Relaxed structures: P-62m Pd2Si(0001) on P6/mmm LaCu2(0001)

3 cells of Pd2Si(0001) on 7 of LaCu2(0001), with [1-100] along [5-4-10]; the film is strained by +1.2% and +1.2% in the plane and −2.1% along its normal. The learned potential PET-MAD placed the film on the substrate, for up to three pairs of terminations. DFT then relaxed up to 6 Å on each side of the interface, with the rest of the substrate held and the rest of the film rigid, and the same atoms of each slab alone.

The interface (42 Cu, 21 La, 72 Pd and 36 Si atoms), relaxed in r2SCAN+rVV10:
171
Lattice="-2.1417 11.1284 0 -8.5666 -7.4189 0 0 0 35.84" pbc="T T F"
La -6.423 -3.715 6.673
La -8.565 -0.006 6.673
La -4.281 -0.006 6.673
La -6.423 3.703 6.673
La -2.14 3.703 6.673
La -4.281 7.413 6.673
La -2.14 11.122 6.673
Cu -8.564 -4.95 8.309
Cu -8.562 -2.477 8.306
Cu -4.279 -2.477 8.306
Cu -6.423 -1.24 8.309
Cu -2.139 -1.24 8.309
Cu -6.421 1.233 8.306
Cu -2.138 1.233 8.306
Cu -8.564 2.469 8.309
Cu -4.281 2.469 8.309
Cu -8.562 4.942 8.306
Cu -4.279 4.942 8.306
Cu -6.423 6.179 8.309
Cu -2.139 6.179 8.309
Cu -2.138 8.652 8.306
La -6.432 -3.716 10.265
La -8.573 -0.006 10.265
La -4.29 -0.006 10.265
La -0.007 -0.006 10.265
La -6.432 3.703 10.265
La -2.148 3.703 10.265
La -4.29 7.413 10.265
Cu -4.254 -2.453 11.882
Cu -4.293 2.429 11.931
Cu -6.457 -1.204 12
Cu -6.528 1.291 11.99
Cu -4.247 4.896 11.995
Cu -6.415 6.154 11.961
Cu -2.076 1.175 12.128
Cu -8.684 2.526 12.287
Cu -8.515 -2.488 12.356
Cu -2.243 -1.307 12.401
Cu -8.565 4.963 12.391
Cu -2.229 8.574 12.393
Cu -2.115 6.081 12.471
Cu -8.424 -4.894 12.816
La -4.601 0.143 13.898
La -6.311 3.705 13.94
La -5.684 -3.35 14.013
La -8.486 0.107 14.099
La -2.386 3.341 14.054
La -4.456 7.049 14.102
La -0.328 -0.183 14.268
Cu -6.942 -5.666 14.812
Cu -8.333 -2.937 14.757
Cu -1.964 5.866 15.227
Cu -2.98 -1.604 15.304
Cu -8.408 3.048 15.574
Cu -2.41 8.366 15.57
Cu -6.52 -1.45 16.021
Cu -8.89 -4.872 16.078
Cu -2.639 0.773 16.084
Cu -4.555 2.267 16.054
Cu -7.044 5.721 16.092
Cu -6.762 1.316 16.158
Cu -4.122 4.668 16.163
Pd -6.71 -3.801 17.015
Cu -4.311 -2.734 17.006
Pd -9.036 -2.359 17.147
Si -5.225 6.35 17.235
Si -7.955 -0.261 17.32
Pd -4.796 -0.039 17.255
Pd -9.158 4.636 17.318
Si -0.812 0.765 17.411
Pd -9.373 1.623 17.445
Pd -2.547 3.047 17.397
Pd -6.322 3.58 17.361
Pd -3.797 9.642 17.414
Pd -2.843 6.706 17.46
Si -4.606 2.249 18.738
Pd -6.416 -1.583 18.91
Pd -6.867 1.333 18.937
Pd -7.029 5.736 18.945
Pd -8.941 -4.775 19.01
Pd -2.737 0.694 18.995
Pd -4.238 4.677 18.953
Si -3.947 -1.413 19.118
Si -8.118 3.43 19.133
Si -1.814 4.707 19.132
Pd -4.834 7.668 19.148
Pd -9.232 -0.551 19.266
Pd -10.599 3.369 19.289
Si -2.517 8.433 19.294
Si -6.736 -3.926 19.363
Pd -4.944 0.259 20.733
Pd -2.742 2.97 20.72
Pd -6.17 3.51 20.71
Si -5.368 5.908 20.742
Pd -7.05 -5.915 20.79
Pd -4.889 -3.208 20.793
Pd -8.31 -2.661 20.794
Pd -1.974 -1.375 20.812
Si -7.389 -0.227 20.753
Si -1.096 1.078 20.765
Pd -9.038 1.749 20.814
Pd -2.869 6.392 20.801
Pd -9.049 -4.768 22.481
Si -6.76 -3.936 22.48
Pd -6.339 -1.538 22.481
Si -3.905 -1.462 22.481
Pd -9.175 -0.554 22.481
Pd -2.75 0.683 22.481
Pd -6.907 1.414 22.481
Si -4.618 2.246 22.48
Pd -10.622 3.408 22.481
Si -8.189 3.484 22.481
Pd -4.197 4.644 22.481
Si -1.764 4.721 22.481
Pd -7.034 5.629 22.481
Pd -4.765 7.597 22.481
Si -2.476 8.429 22.48
Pd -7.08 -5.927 24.19
Pd -4.874 -3.218 24.19
Pd -8.328 -2.661 24.191
Pd -1.903 -1.424 24.191
Si -7.473 -0.226 24.19
Pd -4.939 0.255 24.19
Si -1.048 1.011 24.19
Pd -9.158 1.728 24.19
Pd -2.733 2.964 24.19
Pd -6.186 3.522 24.191
Si -5.331 5.957 24.19
Pd -2.797 6.438 24.19
Si -6.761 -3.934 25.824
Si -3.903 -1.46 25.831
Si -4.619 2.249 25.824
Si -8.187 3.486 25.831
Si -1.762 4.722 25.831
Si -2.478 8.431 25.824
Pd -9.046 -4.772 25.891
Pd -6.341 -1.537 25.891
Pd -9.175 -0.548 25.89
Pd -2.75 0.688 25.89
Pd -6.905 1.411 25.891
Pd -10.624 3.409 25.891
Pd -4.199 4.646 25.891
Pd -7.033 5.634 25.89
Pd -4.763 7.593 25.891
Pd -7.13 -5.93 27.57
Pd -4.848 -3.258 27.57
Pd -8.305 -2.615 27.567
Pd -1.88 -1.378 27.567
Pd -4.988 0.252 27.57
Pd -9.131 1.688 27.57
Pd -2.706 2.924 27.57
Pd -6.163 3.568 27.567
Pd -2.847 6.435 27.57
Si -7.474 -0.226 27.695
Si -1.049 1.01 27.695
Si -5.332 5.956 27.695
Si -6.761 -3.933 28.97
Si -3.906 -1.462 28.972
Si -4.619 2.249 28.97
Si -8.19 3.484 28.972
Si -1.765 4.72 28.972
Si -2.477 8.432 28.97
Pd -9.017 -4.68 29.256
Pd -6.279 -1.607 29.258
Pd -9.271 -0.572 29.257
Pd -2.845 0.665 29.257
Pd -6.876 1.502 29.256
Pd -10.563 3.339 29.258
Pd -4.138 4.576 29.258
Pd -7.129 5.611 29.257
Pd -4.734 7.685 29.256

The strained slab of P-62m Pd2Si(0001) alone (72 Pd and 36 Si atoms), relaxed in r2SCAN+rVV10:
108
Lattice="-2.1417 11.1284 0 -8.5666 -7.4189 0 0 0 25.6" pbc="T T F"
Si -7.472 -0.218 6.888
Si -1.047 1.018 6.888
Si -5.331 5.965 6.888
Pd -7.177 -5.935 6.977
Pd -4.812 -3.287 6.977
Pd -8.285 -2.557 6.977
Pd -1.86 -1.321 6.977
Pd -5.035 0.248 6.977
Pd -9.096 1.659 6.977
Pd -2.671 2.895 6.977
Pd -6.143 3.625 6.977
Pd -2.893 6.43 6.977
Si -6.757 -3.926 8.389
Si -3.903 -1.452 8.397
Si -4.615 2.257 8.389
Si -8.186 3.494 8.397
Si -1.761 4.73 8.397
Si -2.474 8.439 8.389
Pd -9.031 -4.721 8.585
Pd -6.313 -1.557 8.586
Pd -9.212 -0.551 8.585
Pd -2.787 0.686 8.585
Pd -6.889 1.461 8.585
Pd -10.596 3.388 8.586
Pd -4.171 4.625 8.586
Pd -7.071 5.632 8.585
Pd -4.748 7.643 8.585
Si -7.472 -0.218 10.246
Si -1.047 1.019 10.246
Si -5.331 5.965 10.246
Pd -7.092 -5.92 10.294
Pd -4.873 -3.227 10.293
Pd -8.314 -2.637 10.292
Pd -1.889 -1.4 10.292
Pd -4.95 0.262 10.294
Pd -9.157 1.719 10.293
Pd -2.732 2.956 10.293
Pd -6.172 3.545 10.292
Pd -2.809 6.444 10.294
Pd -9.047 -4.76 11.955
Si -6.758 -3.928 11.955
Pd -6.337 -1.53 11.955
Si -3.904 -1.454 11.955
Pd -9.174 -0.546 11.956
Pd -2.749 0.691 11.956
Pd -6.905 1.422 11.955
Si -4.616 2.254 11.955
Pd -10.621 3.416 11.955
Si -8.187 3.492 11.955
Pd -4.196 4.653 11.955
Si -1.762 4.729 11.955
Pd -7.032 5.637 11.956
Pd -4.764 7.605 11.955
Si -2.475 8.437 11.955
Pd -7.079 -5.919 13.664
Pd -4.873 -3.21 13.665
Pd -8.326 -2.652 13.665
Pd -1.901 -1.416 13.665
Si -7.471 -0.218 13.665
Pd -4.937 0.263 13.664
Si -1.046 1.019 13.665
Pd -9.156 1.736 13.665
Pd -2.731 2.973 13.665
Pd -6.185 3.53 13.665
Si -5.33 5.965 13.665
Pd -2.795 6.446 13.664
Si -6.759 -3.926 15.298
Si -3.902 -1.452 15.305
Si -4.618 2.257 15.298
Si -8.185 3.494 15.305
Si -1.76 4.73 15.305
Si -2.476 8.439 15.298
Pd -9.045 -4.763 15.365
Pd -6.339 -1.529 15.365
Pd -9.173 -0.54 15.364
Pd -2.748 0.696 15.364
Pd -6.903 1.419 15.365
Pd -10.623 3.417 15.365
Pd -4.197 4.654 15.365
Pd -7.032 5.642 15.364
Pd -4.762 7.601 15.365
Pd -7.128 -5.922 17.044
Pd -4.846 -3.25 17.044
Pd -8.303 -2.606 17.042
Pd -1.878 -1.37 17.042
Pd -4.987 0.26 17.044
Pd -9.13 1.696 17.044
Pd -2.704 2.932 17.044
Pd -6.162 3.576 17.042
Pd -2.845 6.443 17.044
Si -7.473 -0.218 17.17
Si -1.048 1.018 17.17
Si -5.331 5.964 17.17
Si -6.759 -3.925 18.444
Si -3.905 -1.454 18.446
Si -4.617 2.258 18.444
Si -8.188 3.492 18.446
Si -1.763 4.728 18.446
Si -2.476 8.44 18.444
Pd -9.016 -4.672 18.73
Pd -6.278 -1.599 18.732
Pd -9.269 -0.564 18.732
Pd -2.844 0.673 18.732
Pd -6.874 1.51 18.73
Pd -10.561 3.347 18.732
Pd -4.136 4.584 18.732
Pd -7.127 5.619 18.732
Pd -4.732 7.693 18.73

The interface (42 Cu, 21 La, 72 Pd and 36 Si atoms), relaxed in r2SCAN+rVV10:
171
Lattice="-2.1417 11.1284 0 -8.5666 -7.4189 0 0 0 35.84" pbc="T T F"
La -6.423 -3.715 6.573
La -8.565 -0.006 6.573
La -4.281 -0.006 6.573
La -6.423 3.703 6.573
La -2.14 3.703 6.573
La -4.281 7.413 6.573
La -2.14 11.122 6.573
Cu -8.564 -4.95 8.209
Cu -8.562 -2.477 8.206
Cu -4.279 -2.477 8.206
Cu -6.423 -1.24 8.209
Cu -2.139 -1.24 8.209
Cu -6.421 1.233 8.206
Cu -2.138 1.233 8.206
Cu -8.564 2.469 8.209
Cu -4.281 2.469 8.209
Cu -8.562 4.942 8.206
Cu -4.279 4.942 8.206
Cu -6.423 6.179 8.209
Cu -2.139 6.179 8.209
Cu -2.138 8.652 8.206
La -6.432 -3.716 10.165
La -8.573 -0.006 10.165
La -4.29 -0.006 10.165
La -0.007 -0.006 10.165
La -6.432 3.703 10.165
La -2.148 3.703 10.165
La -4.29 7.413 10.165
Cu -8.651 -2.477 11.832
Cu -6.403 -1.259 11.789
Cu -6.459 1.282 11.923
Cu -2.219 6.228 11.884
Cu -4.367 4.917 12.008
Cu -8.607 -4.957 12.088
Cu -4.3 2.446 12.106
Cu -8.614 2.581 12.126
Cu -2.165 8.703 12.112
Cu -4.133 -2.466 12.185
Cu -2.147 1.244 12.182
Cu -8.533 5.032 12.163
Cu -6.436 6.196 12.236
Cu -1.927 -1.103 12.855
La -8.544 -0.034 13.622
La -6.718 -3.362 13.864
La -4.583 -0.133 13.88
La -2.275 3.935 13.883
La -4.178 7.141 14.093
La -6.393 3.481 14.204
La -7.919 -6.858 14.542
Cu -2.333 9.115 14.541
Cu -2.066 1.188 14.59
Cu -6.812 6.115 14.661
Cu -2.317 -1.11 15.366
Cu -4.239 -2.774 15.597
Cu -4.042 2.072 15.643
Cu -8.713 -1.985 15.661
Cu -6.522 1.035 15.785
Cu -8.782 1.868 15.77
Cu -0.64 2.95 15.993
Cu -4.2 4.646 16.106
Cu -1.799 7.329 16.139
Cu -6.319 -1.425 16.202
Cu -6.335 -5.013 16.317
Pd -1.802 0.903 17.17
Pd -6.096 5.967 17.208
Pd -3.33 9.083 17.349
Pd -4.018 -0.958 17.398
Pd -1.918 5.065 17.356
Si -3.81 6.695 17.398
Pd -8.175 -0.222 17.535
Pd -5.572 2.907 17.482
Si -3.041 3.005 17.535
Pd -8.377 3.808 17.456
Pd -7.654 -3.25 17.6
Si -8.088 -5.703 17.706
Si -5.229 -3.109 17.71
Si -5.814 0.552 17.932
Si -9.551 1.729 17.957
Si -8.863 -1.942 19.14
Si -2.327 -0.685 19.06
Pd -1.144 2.994 19.147
Pd -10.624 3.548 19.143
Si -6.617 4.326 19.073
Pd -4.167 4.868 19.08
Pd -2.043 7.273 19.124
Pd -5.304 7.97 19.112
Pd -6.115 -4.96 19.16
Pd -6.261 -1.44 19.226
Pd -3.848 1.341 19.154
Pd -7.459 1.827 19.268
Pd -7.666 -3.275 20.846
Pd -4.036 -1.024 20.83
Pd -5.483 2.955 20.841
Pd -3.362 9.104 20.84
Si -5.206 -3.174 20.933
Pd -8.254 -0.314 20.866
Pd -1.77 0.901 20.913
Pd -8.355 3.923 20.85
Pd -1.945 5.115 20.883
Pd -6.075 5.877 20.887
Si -8.068 -5.652 20.972
Si -5.921 0.534 20.972
Si -9.507 1.769 20.979
Si -3.072 2.988 20.978
Si -3.8 6.704 20.952
Pd -6.187 -4.944 22.575
Si -8.785 -1.951 22.574
Pd -6.251 -1.471 22.574
Si -2.36 -0.715 22.574
Pd -4.045 1.239 22.575
Pd -7.499 1.796 22.575
Pd -1.074 3.033 22.575
Pd -10.534 3.475 22.574
Si -6.644 4.231 22.574
Pd -4.109 4.712 22.574
Pd -1.903 7.421 22.575
Pd -5.357 7.979 22.575
Si -8.072 -5.662 24.283
Pd -7.651 -3.264 24.284
Si -5.218 -3.187 24.284
Pd -4.063 -1.043 24.284
Pd -8.219 -0.311 24.284
Si -5.93 0.521 24.283
Pd -1.794 0.925 24.284
Si -9.501 1.759 24.284
Pd -5.51 2.919 24.284
Si -3.076 2.995 24.284
Pd -8.346 3.903 24.284
Pd -1.921 5.14 24.284
Pd -6.078 5.871 24.284
Si -3.789 6.703 24.283
Pd -3.368 9.101 24.284
Pd -6.19 -4.951 25.95
Si -8.785 -1.952 25.977
Pd -6.256 -1.464 25.95
Si -2.36 -0.716 25.977
Pd -4.048 1.232 25.95
Pd -7.494 1.8 25.952
Pd -1.069 3.037 25.952
Pd -10.54 3.482 25.95
Si -6.644 4.23 25.977
Pd -4.115 4.718 25.95
Pd -1.907 7.414 25.95
Pd -5.352 7.983 25.952
Pd -7.628 -3.291 27.645
Pd -4.1 -1.044 27.645
Pd -8.204 -0.28 27.645
Pd -1.779 0.957 27.645
Pd -5.486 2.891 27.645
Pd -8.383 3.902 27.645
Pd -1.958 5.138 27.645
Pd -6.062 5.903 27.645
Pd -3.345 9.074 27.645
Si -8.073 -5.66 27.849
Si -5.216 -3.186 27.83
Si -5.931 0.522 27.849
Si -9.499 1.76 27.83
Si -3.074 2.996 27.83
Si -3.789 6.704 27.849
Pd -6.117 -5.023 29.255
Pd -6.358 -1.49 29.257
Pd -3.976 1.159 29.255
Pd -7.46 1.898 29.255
Pd -1.035 3.134 29.255
Pd -10.642 3.456 29.257
Pd -4.217 4.693 29.257
Pd -1.834 7.342 29.255
Pd -5.318 8.08 29.255
Si -8.786 -1.951 29.371
Si -2.361 -0.715 29.371
Si -6.644 4.231 29.371

The strained slab of P-62m Pd2Si(0001) alone (72 Pd and 36 Si atoms), relaxed in r2SCAN+rVV10:
108
Lattice="-2.1417 11.1284 0 -8.5666 -7.4189 0 0 0 25.6" pbc="T T F"
Pd -7.609 -3.321 6.859
Pd -4.184 -1.043 6.859
Pd -8.209 -0.206 6.856
Pd -1.784 1.03 6.856
Pd -5.468 2.862 6.859
Pd -8.468 3.903 6.859
Pd -2.043 5.139 6.859
Pd -6.067 5.976 6.856
Pd -3.326 9.044 6.859
Si -8.095 -5.643 7.177
Si -5.239 -3.17 7.17
Si -5.953 0.54 7.177
Si -9.522 1.776 7.17
Si -3.097 3.012 7.17
Si -3.812 6.722 7.177
Si -8.81 -1.938 8.417
Si -2.385 -0.701 8.417
Si -6.668 4.245 8.417
Pd -6.179 -4.96 8.53
Pd -6.32 -1.453 8.53
Pd -4.038 1.223 8.53
Pd -7.5 1.851 8.535
Pd -1.075 3.088 8.535
Pd -10.604 3.493 8.53
Pd -4.179 4.729 8.53
Pd -1.896 7.405 8.53
Pd -5.358 8.034 8.535
Pd -7.678 -3.242 10.211
Pd -4.082 -1.021 10.21
Pd -8.242 -0.308 10.216
Pd -1.817 0.929 10.216
Pd -5.536 2.94 10.211
Pd -8.365 3.925 10.21
Pd -1.94 5.161 10.21
Pd -6.101 5.875 10.216
Pd -3.394 9.122 10.211
Si -8.092 -5.641 10.332
Si -5.24 -3.168 10.325
Si -5.95 0.541 10.332
Si -9.523 1.778 10.325
Si -3.098 3.015 10.325
Si -3.808 6.723 10.332
Pd -6.209 -4.928 11.936
Si -8.808 -1.936 11.936
Pd -6.274 -1.455 11.935
Si -2.383 -0.699 11.936
Pd -4.068 1.255 11.936
Pd -7.521 1.812 11.936
Pd -1.096 3.049 11.936
Pd -10.557 3.491 11.935
Si -6.666 4.247 11.936
Pd -4.132 4.728 11.935
Pd -1.926 7.437 11.936
Pd -5.38 7.995 11.936
Si -8.095 -5.646 13.645
Pd -7.674 -3.248 13.645
Si -5.24 -3.171 13.645
Pd -4.085 -1.027 13.646
Pd -8.242 -0.295 13.645
Si -5.953 0.537 13.645
Pd -1.817 0.941 13.645
Si -9.524 1.774 13.645
Pd -5.532 2.935 13.645
Si -3.099 3.011 13.645
Pd -8.369 3.919 13.646
Pd -1.944 5.155 13.646
Pd -6.1 5.887 13.645
Si -3.811 6.719 13.645
Pd -3.391 9.117 13.645
Pd -6.213 -4.935 15.311
Si -8.808 -1.936 15.338
Pd -6.279 -1.449 15.312
Si -2.383 -0.7 15.338
Pd -4.071 1.247 15.311
Pd -7.516 1.816 15.313
Pd -1.091 3.053 15.313
Pd -10.562 3.497 15.312
Si -6.666 4.246 15.338
Pd -4.137 4.734 15.312
Pd -1.93 7.43 15.311
Pd -5.375 7.999 15.313
Pd -7.651 -3.275 17.007
Pd -4.122 -1.029 17.006
Pd -8.226 -0.264 17.006
Pd -1.801 0.973 17.006
Pd -5.509 2.907 17.007
Pd -8.406 3.917 17.006
Pd -1.981 5.154 17.006
Pd -6.084 5.919 17.006
Pd -3.367 9.09 17.007
Si -8.095 -5.645 17.211
Si -5.238 -3.17 17.191
Si -5.954 0.538 17.211
Si -9.522 1.776 17.191
Si -3.097 3.012 17.191
Si -3.812 6.72 17.211
Pd -6.14 -5.007 18.616
Pd -6.381 -1.474 18.619
Pd -3.998 1.175 18.616
Pd -7.482 1.914 18.617
Pd -1.057 3.15 18.617
Pd -4.239 4.709 18.619
Pd -1.857 7.358 18.616
Pd -5.34 8.096 18.617
Pd -2.098 10.891 18.619
Si -8.808 -1.936 18.733
Si -2.383 -0.699 18.733
Si -6.667 4.247 18.733

The interface (42 Cu, 21 La, 72 Pd and 36 Si atoms), relaxed in r2SCAN+rVV10:
171
Lattice="-2.1417 11.1284 0 -8.5666 -7.4189 0 0 0 38.4" pbc="T T F"
Cu -8.562 -4.938 7.537
Cu -8.561 -2.464 7.539
Cu -4.278 -2.464 7.539
Cu -6.42 -1.229 7.537
Cu -2.137 -1.228 7.537
Cu -6.419 1.245 7.539
Cu -2.136 1.245 7.539
Cu -8.562 2.481 7.537
Cu -4.278 2.481 7.537
Cu -8.561 4.955 7.539
Cu -4.278 4.955 7.539
Cu -6.42 6.19 7.537
Cu -2.137 6.19 7.537
Cu -2.136 8.664 7.539
La -8.561 -7.414 9.296
La -6.419 -3.704 9.296
La -8.56 0.005 9.296
La -4.277 0.005 9.296
La -6.419 3.714 9.296
La -2.136 3.714 9.296
La -4.277 7.424 9.296
Cu -8.568 -4.943 11.221
Cu -8.566 -2.47 11.218
Cu -4.282 -2.47 11.218
Cu -6.426 -1.233 11.221
Cu -2.143 -1.233 11.221
Cu -6.424 1.24 11.218
Cu -2.141 1.24 11.218
Cu -8.568 2.476 11.221
Cu -4.284 2.476 11.221
Cu -8.566 4.949 11.218
Cu -4.282 4.949 11.218
Cu -6.426 6.186 11.221
Cu -2.143 6.186 11.221
Cu -2.141 8.659 11.218
La -6.42 -3.705 13.02
La -8.567 -7.41 13.082
La -8.554 -0.001 13.078
La -4.296 7.413 13.098
La -4.255 0.072 13.202
La -6.361 3.661 13.186
La -2.203 3.695 13.191
Cu -8.588 -4.951 14.937
Cu -8.621 -2.461 14.902
Cu -4.24 -2.406 14.937
Cu -8.543 4.898 14.905
Cu -2.136 8.659 14.89
Cu -6.41 -1.196 14.958
Cu -2.114 -1.146 15.012
Cu -8.497 2.42 14.978
Cu -6.403 6.172 14.952
Cu -2.211 6.167 14.987
Cu -6.363 1.221 15.185
Cu -2.138 1.299 15.202
Cu -4.326 4.92 15.202
Cu -4.269 2.482 15.357
La -6.43 -3.695 16.505
La -8.663 -0.086 16.861
La -10.557 3.678 16.858
La -4.314 7.553 16.866
La -4.199 -0.087 17.242
La -6.576 3.709 17.185
La -2.055 3.85 17.219
Pd -6.436 0.217 18.764
Pd -1.164 1.759 18.763
Pd -5.134 5.428 18.753
Pd -1.928 -0.916 18.883
Pd -8.38 2.174 18.884
Si -4.272 2.537 18.901
Pd -2.471 6.213 18.899
Si -2.119 8.669 18.881
Pd -9.116 5.078 19.049
Pd -4.006 -3.092 19.12
Pd -8.117 -1.995 19.07
Si -6.37 -3.696 19.321
Pd -3.166 1.148 20.571
Pd -5.967 2.241 20.591
Pd -3.599 4.109 20.609
Si -3.518 -1.254 20.71
Pd -9.426 0.042 20.698
Pd -10.249 2.943 20.684
Si -7.861 3.745 20.702
Si -1.343 4.986 20.705
Pd -3.756 8.218 20.706
Pd -8.209 -4.143 20.784
Pd -5.846 -1.866 20.768
Pd -7.224 6.059 20.798
Si -4.855 6.168 21.05
Si -7.107 0.131 21.096
Si -0.769 1.201 21.086
Pd -7.149 -6.154 22.43
Si -6.378 -3.686 22.378
Pd -3.875 -3.116 22.426
Pd -8.121 -1.801 22.424
Pd -1.764 -0.597 22.416
Pd -5.029 0.126 22.45
Pd -8.167 1.91 22.412
Si -4.239 2.493 22.375
Pd -2.803 6.188 22.421
Si -2.093 8.681 22.405
Pd -1.788 2.992 22.455
Pd -5.875 4.379 22.463
Pd -8.081 -4.016 24.154
Pd -5.813 -2.048 24.153
Si -3.524 -1.216 24.153
Pd -9.528 -0.055 24.153
Si -7.094 0.022 24.153
Pd -3.103 1.182 24.153
Si -0.669 1.258 24.153
Pd -5.939 2.166 24.154
Pd -10.096 2.898 24.153
Si -7.807 3.73 24.153
Pd -3.671 4.134 24.153
Si -1.382 4.966 24.153
Pd -7.386 6.128 24.153
Si -4.953 6.204 24.153
Pd -3.798 8.349 24.154
Pd -7.234 -6.123 25.863
Si -6.379 -3.688 25.863
Pd -3.844 -3.208 25.862
Pd -8.063 -1.735 25.863
Pd -1.638 -0.498 25.863
Pd -5.092 0.059 25.863
Pd -8.127 1.738 25.862
Si -4.237 2.494 25.863
Pd -1.703 2.975 25.862
Pd -5.922 4.448 25.863
Pd -2.95 6.242 25.863
Si -2.095 8.677 25.863
Si -3.525 -1.214 27.496
Si -7.092 0.023 27.503
Si -0.667 1.26 27.503
Si -7.808 3.732 27.496
Si -1.383 4.969 27.496
Si -4.951 6.206 27.503
Pd -8.081 -4.011 27.562
Pd -5.811 -2.052 27.563
Pd -9.53 -0.053 27.563
Pd -3.105 1.183 27.563
Pd -5.939 2.172 27.562
Pd -10.094 2.894 27.563
Pd -3.669 4.131 27.563
Pd -7.388 6.129 27.563
Pd -3.797 8.354 27.562
Pd -7.211 -6.077 29.24
Pd -3.894 -3.21 29.242
Pd -8.037 -1.775 29.242
Pd -1.612 -0.538 29.242
Pd -5.069 0.105 29.24
Pd -8.177 1.736 29.242
Pd -1.752 2.972 29.242
Pd -5.895 4.408 29.242
Pd -2.927 6.288 29.24
Si -6.38 -3.689 29.368
Si -4.238 2.494 29.368
Si -2.096 8.676 29.368
Si -3.525 -1.213 30.642
Si -7.096 0.021 30.644
Si -0.67 1.258 30.644
Si -7.808 3.733 30.642
Si -1.383 4.969 30.642
Si -4.954 6.204 30.644
Pd -8.176 -4.034 30.93
Pd -5.781 -1.96 30.928
Pd -9.469 -0.123 30.93
Pd -3.043 1.113 30.93
Pd -6.035 2.148 30.93
Pd -10.065 2.986 30.928
Pd -3.64 4.222 30.928
Pd -7.327 6.059 30.93
Pd -3.893 8.331 30.93
